Relaxed structures: amorphous Ge44Si21Te23Se12

A learned potential made each cell by melting and quenching, and DFT then relaxed it at 0 K.

A cell of the glass, with its volume free (44 Ge, 12 Se, 21 Si and 23 Te atoms), relaxed in r2SCAN+rVV10:
100
Lattice="13.867 0 0 0 13.867 0 0 0 13.867" pbc="T T T"
Te 2.457 5.449 0.04
Te 4.003 12.04 0.022
Si 11.449 6.401 0.087
Ge 9.672 13.419 0.107
Ge 5.899 1.219 0.528
Ge 7.138 8.953 0.504
Ge 12.359 10.851 0.559
Te 12.994 8.324 0.932
Ge 6.43 11.357 0.889
Te 3.224 8.718 0.978
Si 9.165 3.536 1.392
Te 13.23 4.253 1.407
Ge 2.11 1.289 1.477
Si 12.375 1.879 1.453
Si 4.159 0.051 1.653
Ge 6.834 3.21 1.815
Si 5.904 5.509 1.795
Ge 9.799 5.849 1.84
Ge 7.686 7.117 2.094
Ge 13.865 0.219 2.33
Ge 9.996 13.394 2.593
Si 10.404 1.946 2.672
Ge 12.211 12.173 2.679
Te 2.834 2.966 3.302
Si 4.151 8.222 3.318
Ge 6.293 11.742 3.337
Se 4.36 5.924 3.453
Ge 0.275 7.029 3.538
Ge 0.69 4.457 3.725
Se 10.016 9.505 3.655
Te 1.676 10.957 3.664
Se 4.531 13.311 3.826
Ge 13.069 10.11 3.891
Ge 10.344 5.487 4.235
Ge 7.912 8.314 4.225
Si 8.303 12.746 4.269
Si 5.848 9.587 4.386
Te 6.815 3.047 4.469
Ge 10.871 3.127 4.707
Ge 2.147 8.554 4.65
Te 0.293 0.732 5.005
Se 12.246 6.677 5.152
Si 13.208 3.175 5.277
Ge 7.882 0.883 5.537
Ge 11.734 13.276 5.491
Ge 8.764 6.647 5.838
Si 10.448 9.923 5.891
Se 12.49 10.932 6.338
Si 9.745 2.031 6.497
Te 3.806 2.513 6.498
Te 6.249 6.141 6.514
Te 8.647 11.541 6.518
Si 5.102 9.751 6.661
Se 2.962 9.051 6.937
Ge 10.118 8.045 7.371
Te 4.859 12.328 7.544
Ge 13.488 4.043 7.562
Ge 6.695 0.419 7.703
Te 11.453 0.746 7.809
Te 0.452 6.672 7.852
Ge 1.765 2.894 8.045
Te 8.98 3.865 8.031
Si 6.211 8.168 8.039
Ge 5.316 2.227 8.609
Ge 11.797 6.854 8.798
Ge 6.522 4.448 9.026
Ge 8.337 8.625 9.05
Se 0.594 12.86 9.326
Ge 11.644 4.274 9.404
Se 8.235 0.056 9.61
Ge 1.656 1.119 9.707
Se 4.862 7.386 9.73
Se 2.874 4.06 9.877
Ge 4.816 12.561 10.255
Ge 4.029 1.02 10.377
Ge 1.502 6.546 10.429
Te 11.108 11.31 10.494
Te 8.68 6.517 10.618
Ge 11.99 8.553 10.657
Se 3.504 10.615 10.696
Ge 7.498 10.145 10.868
Si 7.087 12.528 11.004
Si 5.238 9.166 11.138
Si 13.076 12.861 11.129
Te 0.54 8.995 11.173
Se 12.169 1.114 11.263
Ge 1.162 2.947 11.299
Te 13.351 4.987 11.507
Te 6.153 4.157 12.055
Ge 10.322 7.755 12.292
Ge 4.566 2.115 12.55
Te 9.715 3.254 12.787
Si 8.796 9.493 12.768
Ge 10.372 11.262 13.081
Te 0.396 12.255 13.244
Si 5.179 8.132 13.264
Si 11.226 1.316 13.352
Ge 2.395 2.86 13.415
Ge 7.328 13.256 13.378
Si 4.928 5.83 13.538

A cell of the glass, with its volume free (44 Ge, 12 Se, 21 Si and 23 Te atoms), relaxed in r2SCAN+rVV10:
100
Lattice="13.9809 0 0 0 13.9809 0 0 0 13.9809" pbc="T T T"
Si 2.435 11.533 0.142
Si 0.024 4.668 0.472
Se 12.213 0.936 0.616
Te 9.506 8.735 0.758
Ge 3.633 3.443 0.912
Te 7.677 0.588 1.032
Te 12.622 11.117 1.034
Te 6.872 5.864 1.131
Ge 11.884 5.599 1.159
Ge 2.662 13.584 1.345
Ge 1.159 9.735 1.439
Te 3.507 7.619 1.512
Ge 8.476 12.074 1.452
Ge 6.011 11.334 1.726
Ge 5.799 3.272 2.215
Ge 1.581 4.048 2.164
Te 10.213 3.893 2.369
Ge 7.571 7.918 2.526
Ge 11.419 9.162 2.537
Si 11.802 2.009 2.637
Ge 5.35 9.13 2.691
Te 13.139 7.226 2.785
Ge 4.533 12.976 2.819
Ge 5.975 0.942 3.004
Ge 0.994 0.187 3.066
Ge 13.039 12.615 3.134
Ge 0.1 2.463 3.308
Ge 2.781 5.902 3.455
Ge 8.898 12.826 3.837
Ge 11.141 0.007 3.945
Te 4.988 4.623 4.447
Te 9.11 6.919 4.414
Si 10.416 9.071 4.783
Si 7.373 0.461 4.856
Ge 4.281 8.86 4.927
Se 2.221 7.611 5.024
Te 13.559 10.801 4.955
Si 3.944 12.782 5.146
Ge 1.904 0.05 5.338
Si 9.218 10.988 5.383
Se 8.234 2.502 5.543
Se 0.046 3.362 5.522
Si 1.837 2.213 6.349
Si 11.894 13.732 6.27
Si 3.903 3.289 6.42
Te 3.256 10.726 6.396
Si 0.106 12.827 6.388
Ge 5.79 13.614 6.438
Te 11.373 5.577 6.528
Te 6.056 7.912 6.578
Si 11.178 7.947 6.756
Ge 7.462 10.14 6.826
Ge 10.43 12.041 7.18
Ge 5.125 1.597 7.744
Te 11.52 1.868 7.686
Te 3.394 5.437 7.661
Ge 7.462 2.47 7.841
Se 12.831 8.877 8.085
Si 6.614 12.052 8.078
Te 9.153 8.71 8.422
Te 7.738 4.936 8.483
Se 0.456 12.359 8.596
Ge 1.424 2.153 8.735
Si 11.174 10.328 8.662
Si 8.756 12.853 8.736
Ge 9.225 1.199 8.948
Te 2.413 8.476 9.175
Ge 3.38 0.855 9.461
Ge 2.858 12.423 9.517
Si 2.434 4.174 9.613
Ge 5.013 11.107 9.631
Ge 13.292 1.047 9.72
Ge 5.107 8.59 9.755
Te 0.513 5.56 10.528
Si 6.691 4.66 10.751
Se 11.37 10.964 10.822
Si 9.4 12.146 10.882
Ge 4.343 3.913 11.138
Te 12.09 3.327 11.18
Ge 9.833 1.856 11.255
Te 6.694 0.499 11.433
Se 7.051 6.768 11.472
Ge 4.331 1.51 11.642
Ge 2.089 9.19 11.632
Si 5.856 12.102 11.671
Se 7.79 10.777 11.823
Te 1.394 11.803 11.769
Se 1.235 1.477 12.337
Ge 4.499 9.084 12.254
Se 10.09 13.731 12.391
Te 8.224 3.565 12.469
Se 12.407 8.13 12.483
Ge 1.409 5.942 12.948
Si 3.692 5.096 13.113
Ge 10.592 6.629 13.245
Ge 5.304 6.915 13.229
Ge 13.412 2.613 13.397
Ge 0.644 8.263 13.374
Ge 4.759 11.144 13.6
Si 3.08 1.401 13.75

A cell of the glass, with its volume free (44 Ge, 12 Se, 21 Si and 23 Te atoms), relaxed in r2SCAN+rVV10:
100
Lattice="13.8703 0 0 0 13.8703 0 0 0 13.8703" pbc="T T T"
Se 13.702 4.239 0.229
Ge 11.278 7.569 0.2
Te 3.084 2.395 0.583
Te 7.144 2.925 0.86
Ge 8.623 0.665 1.06
Si 5.902 9.465 1.168
Si 12.197 5.619 1.331
Ge 8.182 10.261 1.288
Ge 7.806 6.578 1.397
Te 0.911 12.955 1.501
Se 10.68 3.942 1.576
Se 10.974 0.585 1.709
Si 5.134 13.03 1.686
Ge 9.537 8.276 1.8
Si 1.36 3.776 1.921
Si 3.071 0.276 1.99
Ge 4.625 5.286 2.018
Ge 0.895 7.873 2.082
Si 8.582 4.509 2.326
Si 5.803 7.417 2.376
Se 4.604 10.929 2.424
Ge 2.268 5.845 2.685
Ge 7.152 13.733 2.881
Te 12.231 10.508 3.057
Si 10.863 12.637 3.121
Se 12.771 6.656 3.214
Ge 8.61 11.797 3.227
Te 0.658 2.113 3.926
Ge 2.988 0.772 4.31
Te 2.006 9.038 4.323
Ge 4.663 4.554 4.472
Te 9.523 8.116 4.534
Ge 7.126 1.629 4.626
Ge 8.471 3.822 4.644
Ge 6.852 7.543 4.556
Ge 0.466 11.28 4.718
Si 2.445 5.354 5.04
Ge 4.794 2.22 5.136
Te 11.701 13.735 5.211
Ge 9.135 10.642 5.367
Ge 6.675 5.324 5.62
Se 12.4 4.597 5.661
Se 5.626 9.363 5.799
Ge 2.655 12.603 5.84
Ge 0.804 3.795 6.015
Ge 10.494 3.071 6.272
Si 2.423 7.307 6.292
Se 8.277 0.496 6.43
Si 11.054 11.659 6.509
Se 12.51 8.112 6.825
Ge 13.117 10.445 6.755
Ge 7.414 10.374 7.079
Te 0.855 0.167 7.277
Ge 4.527 2.225 7.581
Ge 4.453 7.94 7.563
Ge 6.895 12.771 7.578
Si 2.079 2.449 7.766
Te 9.694 5.188 7.965
Ge 0.703 7.545 8.004
Te 4.434 13.439 8.046
Ge 7.026 5.086 8.055
Se 3.56 5.227 8.197
Si 6.689 2.749 8.786
Ge 10.525 12.272 8.76
Te 3.557 9.988 8.994
Te 12.107 2.328 9.133
Ge 6.303 7.211 9.146
Ge 8.095 8.953 9.106
Ge 13.674 10.6 9.18
Ge 10.532 7.97 9.345
Te 13.747 5.538 9.429
Ge 9.46 2.877 9.497
Ge 8.243 12.486 9.586
Ge 0.343 12.899 9.632
Si 1.377 8.95 9.845
Ge 11.373 10.3 9.927
Si 12.021 13.833 9.855
Si 2.264 4.901 9.977
Te 1.992 2.436 10.341
Si 7.458 10.586 10.816
Se 8.239 0.567 10.939
Te 5.697 3.206 11.125
Ge 5.105 11.146 11.243
Ge 5.557 7.218 11.636
Te 1.88 12.755 11.663
Se 9.893 3.555 11.859
Te 3.228 5.928 12.129
Te 9.514 7.586 12.062
Ge 1.14 7.772 12.078
Ge 11.126 11.03 12.228
Si 7.751 3.987 12.387
Te 11.714 13.628 12.394
Si 4.987 9.3 12.824
Ge 8.752 11.023 12.849
Si 7.479 6.254 12.875
Si 8.1 13.333 12.921
Ge 0.528 0.676 13.149
Te 5.529 13.392 13.078
Te 12.904 9.491 13.421
Te 2.624 9.353 13.695

A cell of the glass, with its volume free (44 Ge, 12 Se, 21 Si and 23 Te atoms), relaxed in r2SCAN+rVV10:
100
Lattice="14.0414 0 0 0 14.0414 0 0 0 14.0414" pbc="T T T"
Si 3.463 13.886 0.379
Se 10.658 0.966 0.573
Ge 4.195 3.628 0.618
Te 4.895 9.09 0.609
Ge 12.877 5.405 0.773
Ge 10.336 9.841 0.838
Ge 9.962 3.239 0.918
Si 3.026 7.309 1.008
Ge 11.882 11.854 1.112
Ge 1.216 0.143 1.212
Si 7.705 2.644 1.225
Ge 1.074 8.729 1.201
Ge 6.285 6.761 1.504
Se 8.663 7.471 1.523
Si 0.769 2.399 1.882
Si 8.136 12.869 1.933
Se 6.131 4.023 2.122
Si 10.395 13.402 2.218
Si 11.478 4.305 2.325
Ge 13.583 7.192 2.333
Ge 4.784 13.144 2.401
Se 7.081 0.86 2.506
Ge 2.741 3.523 2.597
Ge 4.845 10.536 2.907
Ge 3.144 5.942 3.076
Si 12.678 10.717 3.137
Te 1.202 10.441 3.291
Si 13.045 2.942 3.351
Ge 0.709 13.213 3.419
Ge 11.758 8.494 3.547
Si 9.469 7.537 3.667
Te 7.502 11.094 3.672
Ge 5.354 6.858 3.977
Ge 10.368 5.399 4.093
Se 1.061 6.564 4.258
Te 3.139 13.733 4.545
Si 10.889 13.728 4.532
Se 4.277 8.987 4.627
Se 8.835 3.641 4.704
Ge 3.07 2.369 4.793
Ge 13.884 4.513 4.973
Si 12.08 1.67 5.073
Ge 6.716 13.453 5.116
Te 12.183 11.734 5.396
Te 8.194 8.188 5.718
Si 11.959 5.646 5.873
Ge 6.646 5.911 5.963
Te 12.384 8.103 6.128
Ge 9.026 13.432 6.074
Si 10.391 2.897 6.207
Te 5.171 3.054 6.185
Ge 1.145 2.92 6.315
Se 13.731 1.027 6.553
Te 5.587 12.825 7.435
Te 4.675 7.002 7.496
Te 9.39 11.329 7.627
Se 11.107 4.519 7.66
Te 9.468 1.267 7.871
Si 4.094 4.622 7.956
Ge 1.842 3.912 8.452
Ge 6.631 1.361 8.733
Te 0.284 5.957 8.738
Te 2.255 12.112 8.783
Si 7.443 12.115 9.029
Te 7.578 4.239 9.493
Te 13.584 9.4 9.504
Te 9.518 8.14 9.7
Ge 13.878 12.147 9.858
Ge 5.029 4.169 10.124
Te 6.07 10.376 10.259
Ge 4.17 12.903 10.427
Se 7.712 13.902 10.428
Ge 4.319 1.734 10.628
Ge 2.097 2.814 10.669
Te 3.26 8.419 10.687
Ge 11.339 9.499 10.91
Se 0.485 1.057 10.957
Se 11.229 2.416 11.395
Ge 0.023 6.022 11.354
Te 10.568 11.95 11.373
Ge 4.705 6.304 11.51
Si 0.876 8.264 11.455
Ge 7.877 8.911 11.623
Ge 7.939 4.711 12.034
Ge 0.424 11.891 12.311
Si 1.552 4.459 12.393
Si 13.046 1.643 12.628
Ge 10.3 4.235 12.674
Ge 11.919 6.206 12.699
Ge 6.738 6.911 12.827
Te 3.08 11.91 12.805
Te 7.198 2.121 12.872
Si 9.055 10.638 12.979
Ge 4.488 1.693 13.125
Ge 11.743 8.658 13.167
Ge 0.002 9.586 13.229
Si 3.383 5.594 13.401
Te 7.205 12.259 13.699
Ge 13.38 13.513 13.805
Ge 0.066 3.436 13.936

A cell of the glass, with its volume free (44 Ge, 12 Se, 21 Si and 23 Te atoms), relaxed in r2SCAN+rVV10:
100
Lattice="13.8209 0 0 0 13.8209 0 0 0 13.8209" pbc="T T T"
Si 11.719 13.46 0.049
Ge 3.191 2.839 0.051
Si 13.141 8.111 0.236
Si 6.118 4.941 0.288
Ge 9.051 8.396 0.409
Si 6.693 2.644 0.536
Ge 12.416 3.254 0.828
Ge 0.753 6.152 0.803
Si 1.458 13.354 0.902
Ge 10.584 1.526 0.976
Si 11.333 5.394 1.193
Se 6.814 11.653 1.208
Se 4.052 4.743 1.288
Ge 10.199 10.489 1.391
Ge 7.525 6.612 1.494
Se 2.775 11.661 1.655
Se 13.197 12.923 1.736
Si 2.331 1.508 1.849
Te 2.509 7.888 1.872
Te 9.095 4.496 1.957
Ge 12.506 9.656 2.002
Ge 1.154 10.042 2.521
Ge 6.351 1.963 2.817
Ge 8.586 11.779 2.822
Te 0.352 2.776 2.858
Te 12.596 5.971 3.311
Si 4.129 1.193 3.47
Te 10.411 1.287 3.643
Ge 7.964 0.221 3.663
Si 7.027 7.127 3.805
Ge 12.145 8.427 4.133
Se 6.162 9.204 4.175
Te 4.603 12.684 4.411
Ge 9.669 3.944 4.616
Ge 3.303 7.737 4.634
Ge 7.112 3.437 4.701
Te 5.308 5.474 4.668
Ge 8.149 10.422 4.819
Se 8.957 6.693 4.941
Te 1.801 10.149 5.122
Ge 9.997 8.835 5.351
Te 3.447 2.409 5.583
Te 1.389 6.161 5.642
Te 11.891 11.868 5.679
Si 0.097 8.313 5.785
Ge 6.631 13.644 5.803
Ge 5.944 2.167 6.463
Te 13.684 2.417 6.908
Ge 7.704 11.675 6.905
Te 11.779 5.68 7.04
Ge 4.632 7.284 7.043
Te 9.603 1.488 7.281
Ge 9.941 12.687 7.37
Se 10.024 9.074 7.815
Te 7.062 7.442 7.952
Ge 13.35 8.988 8.043
Si 12.917 11.353 7.981
Te 4.249 10.247 8.241
Te 1.284 12.574 8.253
Ge 0.029 4.585 8.507
Te 8.805 4.657 8.608
Te 3.735 4.976 8.561
Ge 6.834 9.955 8.572
Si 11.535 7.546 8.686
Ge 5.448 2.938 8.782
Si 0.132 0.94 8.888
Se 1.459 7.905 9.123
Te 4.017 0.818 9.318
Ge 11.139 12.082 9.447
Ge 10.435 2.3 9.757
Te 7.569 13.75 9.784
Si 11.968 0.418 10.038
Ge 7.176 3.641 10.339
Ge 1.911 1.788 10.372
Ge 12.124 4.041 10.374
Ge 3.485 8.88 10.377
Ge 4.107 6.446 10.828
Ge 7.941 10.328 10.771
Ge 11.631 6.455 10.92
Ge 10.479 10.265 11.043
Ge 0.271 7.155 11.126
Si 8.536 1.832 11.171
Se 8.17 6.625 11.543
Si 6.806 12.226 11.63
Ge 6.137 5.357 11.729
Se 4.544 12.145 11.822
Si 12.894 0.634 12.138
Si 1.735 3.542 12.056
Te 1.325 13.275 12.12
Ge 2.075 5.924 12.286
Se 0.119 9.328 12.263
Ge 13.245 3.015 12.376
Si 7.491 8.645 12.391
Ge 3.357 10.136 12.683
Se 5.097 1.693 12.982
Ge 10.213 11.761 13.104
Ge 11.054 7.143 13.344
Si 8.498 1.367 13.537
Te 5.262 8.352 13.501
Si 8.054 12.845 13.476

A cell of the glass, with its volume free (44 Ge, 12 Se, 21 Si and 23 Te atoms), relaxed in r2SCAN+rVV10:
100
Lattice="13.8889 0 0 0 13.8889 0 0 0 13.8889" pbc="T T T"
Te 10.524 0.668 0.052
Si 7.238 12.277 0.419
Si 5.863 10.389 0.527
Ge 0.47 5.713 0.647
Ge 2.903 2.29 0.803
Ge 12.15 6.784 0.797
Ge 12.663 9.195 0.799
Si 3.573 10.7 0.952
Si 7.201 8.606 1.337
Se 5.476 5.356 1.391
Te 3.242 8.292 1.893
Si 6.662 1.853 1.967
Te 9.344 9.703 2.145
Si 0.472 12.832 2.195
Te 0.804 1.433 2.349
Ge 8.889 5.193 2.349
Ge 7.371 13.492 2.501
Si 4.412 1.779 2.684
Ge 2.573 11.908 2.706
Ge 6.96 6.706 2.808
Se 11.68 2.437 2.936
Ge 11.125 6.088 2.905
Te 0.97 4.955 3.116
Ge 13.196 9.684 3.245
Si 8.003 3.158 3.379
Se 9.547 13.448 3.498
Ge 1.809 9.751 3.675
Se 12.777 12.027 3.68
Si 3.946 13.576 3.752
Si 12.487 4.393 3.872
Si 9.756 1.779 4.057
Te 5.857 10.203 4.115
Si 5.997 12.703 4.314
Ge 11.511 8.035 4.368
Se 4.378 3.304 4.459
Si 6.553 3.16 5.244
Ge 1.499 2.187 5.3
Te 3.918 6.842 5.304
Ge 6.531 7.371 5.261
Ge 3.589 9.381 5.338
Se 9.561 8.935 5.371
Te 2.739 13.675 5.971
Si 12.607 4.751 6.2
Se 12.623 7.12 6.34
Ge 9.784 1.559 6.418
Te 13.119 1.264 6.481
Ge 6.81 5.215 6.47
Si 6.538 13.172 6.558
Si 7.335 1.477 6.707
Te 1.197 4.624 6.996
Ge 10.498 13.132 7.133
Se 8.299 11.893 7.219
Ge 10.726 3.727 7.334
Te 0.716 10.982 7.281
Ge 9.936 7.616 7.448
Ge 3.341 10.457 7.524
Ge 4.468 12.814 7.948
Ge 8.615 4.712 7.994
Se 5.066 5.282 8.269
Te 7.238 8.806 8.382
Te 11.218 9.796 8.581
Ge 7.716 2.544 8.808
Te 2.977 8.228 8.995
Ge 13.317 1.74 9.063
Te 3.434 1.764 9.384
Ge 1.342 3.357 9.368
Ge 11.375 3.155 9.617
Ge 5.544 3.293 9.632
Ge 0.945 9.777 9.598
Si 10.378 13.628 9.566
Se 13.297 6.497 9.872
Ge 6.288 6.819 10.028
Ge 9.055 9.727 10.107
Se 8.515 5.691 10.183
Ge 9.457 1.841 10.415
Te 6.489 13.085 10.425
Te 12.806 13.409 10.357
Ge 12.697 8.869 10.741
Te 2.321 11.756 10.716
Ge 8.924 12.144 10.782
Ge 1.481 5.391 10.967
Ge 12.019 4.923 11.228
Ge 9.506 8.317 12.148
Te 5.519 9.361 12.078
Te 5.229 3.863 12.252
Te 0.065 3.724 12.743
Si 9.071 2.361 12.752
Ge 10.659 6.224 12.818
Si 6.006 13.676 12.866
Si 7.296 7.818 12.999
Se 0.661 8.808 13.01
Ge 1.877 10.972 13.113
Ge 9.394 12.26 13.187
Ge 6.825 1.929 13.446
Si 6.839 5.528 13.406
Ge 2.396 7.055 13.486
Te 3.547 13.784 13.456
Ge 10.492 10.046 13.705
Te 13.725 12.5 13.689
Ge 9.056 4.617 13.786
